Relaxed structures: C2221 Y3TaO7(100) on F-43m YNiSb(110)

1 cell of Y3TaO7(100) on 3 of YNiSb(110), with [001] along [1-1-2]; the film is strained by +4.5% and +4.1% in the plane and −3.1% along its normal. The learned potential PET-MAD placed the film on the substrate, for up to three pairs of terminations. DFT then relaxed up to 6 Å on each side of the interface, with the rest of the substrate held and the rest of the film rigid, and the same atoms of each slab alone.

The interface (30 Ni, 70 O, 30 Sb, 10 Ta and 60 Y atoms), relaxed in r2SCAN+rVV10:
200
Lattice="4.4633 6.312 0 -8.9265 6.312 0 0 0 53.76" pbc="T T F"
Sb -6.695 6.377 7.022
Sb -2.231 6.377 7.022
Sb 2.232 6.377 7.022
Y -2.234 3.201 7.082
Y 2.229 3.201 7.082
Y -2.234 9.513 7.082
Ni -0.003 1.512 7.273
Ni -4.467 7.824 7.273
Ni -0.003 7.824 7.273
Sb -4.465 3.168 9.308
Sb -0.002 3.168 9.308
Ni -2.232 4.711 9.325
Ni 2.231 4.711 9.325
Y -4.463 6.306 9.331
Y 0.001 6.306 9.331
Sb -4.465 9.48 9.308
Ni -2.232 11.023 9.325
Y -4.463 12.618 9.331
Ni 0 1.578 11.557
Y -2.232 3.156 11.557
Y 2.232 3.156 11.557
Sb -6.695 6.312 11.557
Sb -2.232 6.312 11.557
Sb 2.232 6.312 11.557
Ni -4.463 7.89 11.557
Ni 0 7.89 11.557
Y -2.232 9.468 11.557
Y 0 0 13.789
Sb -4.463 3.156 13.789
Sb 0 3.156 13.789
Ni -6.695 4.734 13.789
Ni -2.232 4.734 13.789
Ni 2.232 4.734 13.789
Y -4.463 6.312 13.789
Y 0 6.312 13.789
Sb -4.463 9.468 13.789
Ni 0 1.578 16.021
Y -2.232 3.156 16.021
Y 2.232 3.156 16.021
Sb -6.695 6.312 16.021
Sb -2.232 6.312 16.021
Sb 2.232 6.312 16.021
Ni -4.463 7.89 16.021
Ni 0 7.89 16.021
Y -2.232 9.468 16.021
Y 0 0 18.252
Sb -4.463 3.156 18.252
Sb 0 3.156 18.252
Ni -6.695 4.734 18.252
Ni -2.232 4.734 18.252
Ni 2.232 4.734 18.252
Y -4.463 6.312 18.252
Y 0 6.312 18.252
Sb -4.463 9.468 18.252
Ni 0 1.578 20.484
Y -2.232 3.156 20.484
Y 2.232 3.156 20.484
Sb -6.695 6.312 20.484
Sb -2.232 6.312 20.484
Sb 2.232 6.312 20.484
Ni -4.463 7.89 20.484
Ni 0 7.89 20.484
Y -2.232 9.468 20.484
Sb -4.46 3.231 22.604
Sb -0.027 3.153 22.717
Ni -6.706 4.745 22.715
Ni -2.19 4.75 22.69
Ni 2.2 4.744 22.714
Y -4.466 6.329 22.716
Y 4.431 6.301 22.739
Sb -4.43 9.468 22.707
Y 0.025 6.383 22.798
Ni -0.059 1.496 24.932
Y -2.394 2.97 24.886
Sb -2.18 6.276 24.914
Ni -4.39 7.871 24.905
Y -6.654 9.395 24.87
Y -2.086 9.388 24.925
Sb -6.755 6.3 25.025
Sb 2.158 6.181 25.119
Ni -0.021 7.452 25.775
Ni -2.218 4.666 26.829
Sb 0.011 3.255 26.902
Ni -6.652 4.712 27.015
Y -4.345 6.303 27.041
Sb -4.306 9.421 27.12
Ni 2.282 4.503 27.161
Sb -4.485 3.252 27.335
Y 4.228 6.365 27.385
Y 0.634 6.684 28.701
O 2.679 7.545 28.932
Y -6.716 8.295 28.873
O 2.266 4.286 29.216
Y -1.929 3.657 29.261
O -8.285 6.601 29.386
O -0.255 4.972 29.987
O -5.389 7.258 30.28
O -0.203 7.944 30.345
Ta -0.687 0.982 30.609
O 0.916 2.384 30.745
O -3.214 4.951 30.662
Y -5.199 3.731 30.75
Y -3.262 7.318 30.847
Ta 1.41 4.317 30.905
O -2.799 9.45 30.941
O 2.183 6.173 31.111
O -1.639 2.531 31.278
O -8.722 6.49 32.167
Y -6.491 7.481 32.237
O -6.18 9.869 32.157
Y 0.481 7.188 32.315
Y -1.902 4.415 32.496
O 0.341 4.876 32.522
Y -3.973 10.491 32.452
O -1.767 6.796 32.668
O -4.31 3.085 32.807
O -6.077 5.204 32.767
O -4.28 7.771 32.823
O -1.07 3.262 34.143
Ta -5.131 4.213 34.203
O -3.479 5.343 34.189
O 1.613 6.676 34.235
Ta -2.925 7.385 34.232
O -7.405 8.119 34.249
O -2.395 9.308 34.194
O -5.031 11.186 34.243
Y 1.556 4.159 34.304
Y -0.67 0.965 34.391
O -1.652 6.741 35.59
O -4.181 7.883 35.593
O -4.178 3.217 35.678
O -6.116 5.097 35.681
Y -1.9 4.282 35.897
Y -3.936 10.344 35.899
Y 0.567 7.255 36.111
Y -6.402 7.372 36.117
O 0.344 4.771 36.337
O -6.174 9.855 36.343
O -1.64 2.026 36.433
O -8.661 6.284 36.433
Y -5.148 4.165 37.697
Ta -0.686 1.002 37.802
O 0.992 2.18 37.807
Ta 1.544 4.158 37.816
O -2.912 4.938 37.814
O 2.101 6.132 37.813
O -5.255 6.614 37.814
O -0.581 8.005 37.812
O -2.917 9.689 37.811
Y -2.907 7.315 37.913
O 0.282 4.726 39.202
O -6.115 9.897 39.199
O -1.652 1.941 39.29
O -8.642 6.373 39.287
Y 0.527 7.188 39.508
Y -6.364 7.438 39.507
Y -1.939 4.216 39.726
Y -3.896 10.411 39.72
O -4.12 7.927 39.947
O -4.197 3.128 40.042
O -6.103 5.182 40.042
O -1.711 6.699 39.952
Y -0.684 1.009 41.306
O -0.791 3.458 41.423
Ta -5.15 4.158 41.411
O -3.471 5.336 41.416
O 1.546 6.533 41.42
Ta -2.92 7.314 41.425
O -7.375 8.094 41.423
O -2.363 9.288 41.423
O -5.044 11.161 41.421
Y 1.544 4.117 41.535
O -1.658 6.851 42.849
O -4.186 7.85 42.838
O -4.25 3.174 42.904
O -6.113 5.134 42.892
Y -4.019 10.481 43.141
Y -1.81 4.127 43.221
Y 0.612 7.215 43.327
O 0.329 4.804 43.546
Y -6.507 7.447 43.535
O -6.2 9.83 43.533
O -1.719 1.929 43.565
O -8.624 6.38 43.559
Y -5.067 4.345 44.695
Y -3.052 7.193 44.686
O -2.992 5.027 44.814
O 0.761 2.33 44.946
O 2.083 6.126 44.908
Ta -0.715 1.054 45.073
Ta 1.462 4.147 45.087
O -5.174 6.563 45.099
O -2.923 9.661 45.136
O -0.446 7.906 45.343
O -5.977 9.997 46.243
O -4.25 12.439 46.26
O -1.744 1.797 46.475
O 0.417 4.872 46.472
Y 0.908 6.964 46.587
Y -4.082 10.488 46.695

The strained slab of C2221 Y3TaO7(100) alone (70 O, 10 Ta and 30 Y atoms), relaxed in r2SCAN+rVV10:
110
Lattice="4.4633 6.312 0 -8.9265 6.312 0 0 0 30.72" pbc="T T F"
O -0.82 1.668 6.521
O 2.019 3.542 6.59
Y -7.166 7.715 6.603
Y -2.353 3.138 7.136
O -8.259 5.924 7.439
O 0.188 8.6 7.682
O -0.55 4.345 7.791
O -5.503 7.036 7.784
Ta -0.705 0.68 8.18
Ta 1.308 4.116 8.231
O -3.248 4.959 8.211
O 2.124 5.961 8.153
O -2.838 9.362 8.448
O 0.893 2.112 8.463
Y -5.333 4.002 8.5
Y -3.381 7.263 8.472
O -1.864 2.17 9.067
O -6.222 9.824 9.547
Y 0.634 7.302 9.637
O 0.068 0.186 9.937
Y -1.642 4.478 9.914
Y -6.557 7.465 9.876
Y -4.109 10.506 9.895
O 0.497 4.998 9.991
O -1.759 6.848 10.129
O -6.118 5.226 10.319
O -4.332 7.752 10.372
O -0.007 9.369 10.366
O -0.956 3.375 11.664
O -3.465 5.352 11.7
O 1.583 6.817 11.704
Ta -2.9 7.436 11.75
O -2.416 9.324 11.747
Ta -5.095 4.243 11.752
Y 1.546 4.183 11.818
O -7.409 8.167 11.809
O -5.109 11.082 11.752
Y -0.72 1.056 11.881
O -1.662 6.764 13.104
O -4.192 7.906 13.107
O -4.189 3.24 13.192
O -6.126 5.12 13.195
Y -1.911 4.306 13.412
Y -3.946 10.367 13.414
Y 0.557 7.279 13.625
Y -6.412 7.395 13.631
O -1.65 2.05 13.947
O 0.334 4.794 13.852
O -8.671 6.307 13.947
O -6.184 9.879 13.857
Y -5.158 4.188 15.211
Ta -0.697 1.026 15.316
O 0.982 2.204 15.321
Ta 1.534 4.181 15.33
O -2.922 4.962 15.328
O 2.091 6.155 15.328
O -5.265 6.637 15.328
O -0.591 8.028 15.326
O -2.927 9.712 15.325
Y -2.917 7.339 15.427
O 0.272 4.75 16.716
O -6.125 9.92 16.713
O -1.662 1.964 16.804
O -8.652 6.396 16.801
Y 0.517 7.212 17.023
Y -6.374 7.462 17.021
Y -1.949 4.239 17.24
Y -3.906 10.435 17.235
O -1.721 6.723 17.466
O -4.13 7.95 17.461
O -4.207 3.151 17.556
O -6.113 5.206 17.556
Y -0.694 1.032 18.82
O -0.801 3.481 18.937
Ta -5.16 4.182 18.925
O -3.481 5.36 18.931
O 1.536 6.556 18.934
Ta -2.93 7.337 18.94
O -7.385 8.118 18.937
O -2.373 9.311 18.937
O -5.054 11.184 18.935
Y 1.534 4.14 19.049
O -4.26 3.197 20.418
O -6.123 5.157 20.406
O -1.668 6.875 20.363
O -4.196 7.873 20.352
Y -1.82 4.151 20.735
Y -4.029 10.505 20.655
Y 0.602 7.238 20.841
Y -6.517 7.471 21.05
O -6.21 9.853 21.047
O -1.73 1.953 21.079
O 0.319 4.828 21.06
O -8.634 6.403 21.073
Y -5.077 4.368 22.209
Y -3.062 7.217 22.2
O -3.002 5.05 22.328
O 2.073 6.149 22.422
O 0.751 2.353 22.46
Ta -0.725 1.077 22.587
Ta 1.452 4.171 22.601
O -5.184 6.587 22.613
O -2.933 9.684 22.651
O -0.456 7.929 22.857
O -5.987 10.021 23.757
O -4.26 12.463 23.774
O -1.754 1.82 23.989
O 0.406 4.895 23.986
Y 0.898 6.988 24.101
Y -4.093 10.511 24.209

The interface (30 Ni, 70 O, 30 Sb, 10 Ta and 60 Y atoms), relaxed in r2SCAN+rVV10:
200
Lattice="4.4633 6.312 0 -8.9265 6.312 0 0 0 53.76" pbc="T T F"
Y -2.234 3.201 6.716
Y 2.229 3.201 6.716
Sb -6.695 6.377 6.655
Sb -2.231 6.377 6.655
Sb 2.232 6.377 6.655
Y -2.234 9.513 6.716
Ni -0.003 1.512 6.907
Ni -4.467 7.824 6.907
Ni -0.003 7.824 6.907
Sb -4.465 3.168 8.942
Sb -0.002 3.168 8.942
Sb -4.465 9.48 8.942
Ni -2.232 4.711 8.958
Ni 2.231 4.711 8.958
Y -4.463 6.306 8.965
Y 0.001 6.306 8.965
Ni -2.232 11.023 8.958
Y -4.463 12.618 8.965
Ni 0 1.578 11.191
Y -2.232 3.156 11.191
Y 2.232 3.156 11.191
Sb -6.695 6.312 11.191
Sb -2.232 6.312 11.191
Sb 2.232 6.312 11.191
Ni -4.463 7.89 11.191
Ni 0 7.89 11.191
Y -2.232 9.468 11.191
Y 0 0 13.423
Sb -4.463 3.156 13.423
Sb 0 3.156 13.423
Ni -6.695 4.734 13.423
Ni -2.232 4.734 13.423
Ni 2.232 4.734 13.423
Y -4.463 6.312 13.423
Y 0 6.312 13.423
Sb -4.463 9.468 13.423
Ni 0 1.578 15.654
Y -2.232 3.156 15.654
Y 2.232 3.156 15.654
Sb -6.695 6.312 15.654
Sb -2.232 6.312 15.654
Sb 2.232 6.312 15.654
Ni -4.463 7.89 15.654
Ni 0 7.89 15.654
Y -2.232 9.468 15.654
Y 0 0 17.886
Sb -4.463 3.156 17.886
Sb 0 3.156 17.886
Ni -6.695 4.734 17.886
Ni -2.232 4.734 17.886
Ni 2.232 4.734 17.886
Y -4.463 6.312 17.886
Y 0 6.312 17.886
Sb -4.463 9.468 17.886
Ni 0 1.578 20.118
Y -2.232 3.156 20.118
Y 2.232 3.156 20.118
Sb -6.695 6.312 20.118
Sb -2.232 6.312 20.118
Sb 2.232 6.312 20.118
Ni -4.463 7.89 20.118
Ni 0 7.89 20.118
Y -2.232 9.468 20.118
Sb -4.441 3.149 22.321
Sb -0.044 3.142 22.319
Ni -6.675 4.746 22.33
Ni -2.236 4.729 22.348
Ni 2.211 4.754 22.306
Sb -4.441 9.459 22.327
Y -4.448 6.304 22.389
Y -0.022 6.308 22.377
Y -4.47 12.605 22.367
Ni -0.043 1.546 24.519
Y 2.185 3.129 24.456
Ni -4.432 7.861 24.548
Y -2.115 9.456 24.517
Y -2.288 3.159 24.607
Sb 2.13 6.343 24.609
Sb -2.168 6.326 24.702
Sb -6.709 6.363 24.658
Ni -0.007 7.806 24.675
Sb -4.383 9.727 26.38
Ni 2.131 4.644 26.544
Sb 0.005 3.13 26.72
Ni -2.223 4.647 26.708
Ni -6.702 4.893 26.763
Sb -4.532 3.247 26.936
Y 4.2 6.405 26.88
Y -4.379 6.464 26.956
Y -0.018 6.083 27.439
O -4.775 7.374 28.939
O 4.156 6.372 29.175
Y -6.905 6.697 29.189
Y -5.206 9.711 29.171
O 0.261 5.033 29.45
O -7.121 8.774 29.72
O -3.726 9.769 30.6
Ta 0.766 3.788 30.741
O -3.737 4.476 30.742
O -0.71 2.385 30.809
O 2.588 4.837 30.797
Ta 3.213 6.786 30.848
Y -3.719 6.636 30.912
O -6.114 5.929 30.967
O -1.756 7.668 30.991
Y -1.461 9.895 31.071
O 1.607 7.402 31.64
Y -2.455 3.517 32.199
O -0.233 4.585 32.225
O 4.282 6.293 32.279
O 1.839 2.872 32.391
Y -0.475 6.872 32.546
Y -4.871 10.107 32.485
Y -6.774 6.962 32.77
O -4.562 7.802 32.9
O -0.171 9.321 32.928
O -2.711 5.734 33.02
O -2.664 10.445 33.007
Y 0.786 3.702 34.248
O -1.465 2.851 34.286
O 0.744 6.176 34.294
O 3.102 4.482 34.409
O -5.308 5.651 34.37
Ta -3.56 6.809 34.392
O -8.008 7.528 34.423
O -1.973 7.99 34.4
Ta -1.368 9.995 34.407
Y 3.096 6.804 34.483
O -0.112 9.386 35.769
O -2.641 10.527 35.772
O -2.638 5.862 35.857
O -4.575 7.742 35.86
Y -6.859 6.677 36.078
Y -0.36 6.927 36.076
Y -2.356 3.588 36.29
Y -4.862 10.017 36.296
O 4.293 6.188 36.522
O 1.884 7.416 36.516
O 1.806 2.617 36.612
O -0.1 4.671 36.611
Y -3.608 6.81 37.876
O -0.823 2.465 37.992
Ta 0.854 3.647 37.981
O -3.504 4.338 37.991
O 2.532 4.825 37.986
O -5.84 6.022 37.99
Ta 3.084 6.803 37.995
O -1.372 7.583 37.993
O -3.715 9.259 37.992
Y -1.367 9.96 38.092
O 4.352 6.23 39.378
O 1.822 7.371 39.381
O 1.825 2.706 39.466
O -0.112 4.585 39.469
Y -2.396 3.521 39.688
Y -4.824 10.083 39.685
Y -6.819 6.744 39.899
Y -0.399 6.861 39.905
O -0.17 9.344 40.131
O -2.579 10.572 40.126
O -2.657 5.773 40.221
O -4.563 7.827 40.221
Y 0.856 3.654 41.485
O -1.377 2.866 41.599
O 3.091 4.427 41.602
O -5.286 5.621 41.602
O 0.749 6.103 41.602
Ta -3.61 6.803 41.59
Y 3.065 6.876 41.627
O -7.967 7.493 41.6
O -1.931 7.981 41.595
Ta -1.379 9.959 41.604
O -0.066 9.445 42.949
O -4.604 7.761 43.014
O -2.695 5.812 43.051
O -2.601 10.509 43.122
Y -6.899 6.588 43.212
O 2.108 7.616 43.53
Y -4.869 10.034 43.481
O 1.787 2.618 43.661
Y -2.453 3.661 43.71
Y -0.106 6.933 43.685
O -4.629 12.378 43.76
O -0.179 4.631 44.216
Y -3.635 6.84 44.854
O -1.639 7.861 44.948
Ta 0.965 3.384 45.114
O 2.607 4.655 45.104
Ta 2.915 6.733 45.133
O -6.034 6.304 45.199
Y -1.442 10.052 45.211
O -0.526 2.188 45.346
O -3.797 4.524 45.265
O -4.175 9.047 45.376
O 1.178 6.806 45.681
O 3.967 6.205 46.747
O 1.882 2.705 46.756
Y -7.321 6.645 46.818
Y -4.965 10.271 46.814
O -2.772 10.835 47.045

The strained slab of C2221 Y3TaO7(100) alone (70 O, 10 Ta and 30 Y atoms), relaxed in r2SCAN+rVV10:
110
Lattice="4.4633 6.312 0 -8.9265 6.312 0 0 0 32" pbc="T T F"
O -4.965 7.766 6.971
O 1.777 3.112 7.125
Y -5.03 10.001 7.138
Y -7.082 7.234 7.223
O -4.6 12.301 7.162
O 0.331 5.385 8.296
O 0.025 1.948 8.525
O -3.682 9.623 8.652
Ta 0.992 3.755 8.832
O -3.815 4.626 8.8
O -6.282 6.078 8.793
Ta 3.431 6.674 8.838
Y -3.764 6.896 8.752
O 2.795 4.733 8.91
O -1.708 7.722 8.995
Y -1.439 9.96 9.151
O 1.912 7.566 9.497
Y -0.291 6.546 10.156
Y -2.562 3.608 10.337
O -6.928 9.064 10.282
O -0.279 4.118 10.355
O 4.307 6.198 10.399
Y -4.806 10.023 10.553
Y -6.734 6.756 10.793
O -4.537 7.711 10.845
O -0.183 9.35 10.954
O -2.606 10.592 10.986
O -2.569 5.744 11.081
O 0.735 6.218 12.158
Y 0.785 3.546 12.291
O -1.522 2.77 12.372
O 3.064 4.402 12.42
O -5.293 5.635 12.4
Ta -3.563 6.768 12.386
O -7.975 7.553 12.399
Ta -1.385 9.923 12.441
Y 3.083 6.785 12.484
O -2.121 8.091 12.484
O -0.124 9.366 13.771
O -2.654 10.508 13.773
O -2.651 5.842 13.858
O -4.588 7.722 13.861
Y -6.872 6.657 14.08
Y -0.373 6.908 14.078
Y -2.369 3.569 14.291
Y -4.875 9.997 14.297
O 4.28 6.169 14.523
O 1.871 7.396 14.518
O 1.793 2.597 14.613
O -0.113 4.652 14.613
Y -3.62 6.79 15.877
O -0.835 2.445 15.994
Ta 0.841 3.628 15.982
O -3.517 4.318 15.992
O 2.519 4.806 15.988
O -5.853 6.002 15.991
Ta 3.071 6.784 15.996
O -1.385 7.564 15.994
O -3.727 9.239 15.994
Y -1.38 9.941 16.093
O 4.339 6.21 17.38
O 1.809 7.352 17.382
O 1.812 2.686 17.468
O -0.125 4.566 17.47
Y -2.409 3.502 17.689
Y -4.836 10.063 17.687
Y -6.832 6.725 17.901
Y -0.412 6.841 17.906
O -0.183 9.325 18.132
O -2.592 10.552 18.127
O -2.67 5.753 18.222
O -4.576 7.808 18.222
Y 0.843 3.634 19.486
O -1.39 2.846 19.6
O 3.079 4.408 19.603
O -5.298 5.601 19.603
O 0.736 6.083 19.603
Ta -3.622 6.784 19.591
Y 3.052 6.857 19.628
O -7.98 7.474 19.601
O -1.944 7.962 19.597
Ta -1.392 9.94 19.606
O -4.617 7.741 21.016
O -0.079 9.426 20.95
O -2.708 5.793 21.053
O -2.614 10.489 21.123
Y -6.912 6.569 21.213
O 2.095 7.597 21.532
Y -4.881 10.015 21.482
O 1.774 2.598 21.662
Y -2.466 3.642 21.711
Y -0.119 6.914 21.686
O -4.642 12.359 21.761
O -0.191 4.612 22.218
Y -3.648 6.821 22.855
O -1.652 7.842 22.949
Ta 0.953 3.365 23.116
O 2.594 4.636 23.105
Ta 2.902 6.713 23.135
O -6.046 6.284 23.2
Y -1.455 10.033 23.212
O -0.539 2.168 23.347
O -3.809 4.504 23.266
O -4.188 9.027 23.377
O 1.166 6.787 23.683
O 3.955 6.185 24.748
O 1.869 2.685 24.758
Y -7.334 6.626 24.82
Y -4.978 10.252 24.815
O -2.785 10.815 25.046
